Relaxed crystal structures

Y3C (R-3m), relaxed in rev-vdW-DF2:
{"group": "R-3m", "cell": {"a": 3.566, "c": 27.199}, "sites": [["C", "3a", 0, 0, 0], ["Y", "3b", 0, 0, 0.5], ["Y", "6c", 0, 0, 0.2837]]}

Ca4Se3 (R-3m), relaxed in rev-vdW-DF2:
{"group": "R-3m", "cell": {"a": 4.128, "c": 40.385}, "sites": [["Ca", "6c", 0, 0, 0.1279], ["Ca", "6c", 0, 0, 0.3757], ["Se", "3a", 0, 0, 0], ["Se", "6c", 0, 0, 0.2481]]}

Ca2As (R-3m), relaxed in rev-vdW-DF2:
{"group": "R-3m", "cell": {"a": 4.305, "c": 19.723}, "sites": [["As", "3a", 0, 0, 0], ["Ca", "6c", 0, 0, 0.2584]]}
